Relaxed structures from a DFT study of gaseous IrOCl4; name: tetrachlorooxoiridium

They can include metastable forms and fragments. An ion may have rearranged or come apart. Learned potentials proposed many of the starting structures.

The neutral form of IrOCl4 (4 Cl, 1 Ir and 1 O atoms, doublet), relaxed in ωB97X-D3(BJ):
6
pbc="F F F"
Ir 0.116 0.01 0.015
O 1.768 0.156 0.226
Cl -0.675 0.636 -1.932
Cl -1.019 -0.785 1.714
Cl -0.385 2.117 0.79
Cl 0.194 -2.135 -0.813

The cation of IrOCl4 (4 Cl, 1 Ir and 1 O atoms, charge +1, singlet), relaxed in ωB97X-D3(BJ):
6
pbc="F F F"
Ir 0.548 -0.524 0.29
O 2.028 -0.437 0.98
Cl -0.512 0.867 -1.313
Cl -1.155 -0.296 1.639
Cl -1.146 2.497 -0.397
Cl 0.237 -2.106 -1.199

The anion of IrOCl4 (4 Cl, 1 Ir and 1 O atoms, charge -1, triplet), relaxed in ωB97X-D3(BJ):
6
pbc="F F F"
Ir -0.04 -0.005 -0.007
O 1.646 0.194 0.269
Cl -0.16 0.778 -2.177
Cl -0.641 -0.873 2.046
Cl -0.778 2.06 0.719
Cl -0.028 -2.155 -0.85
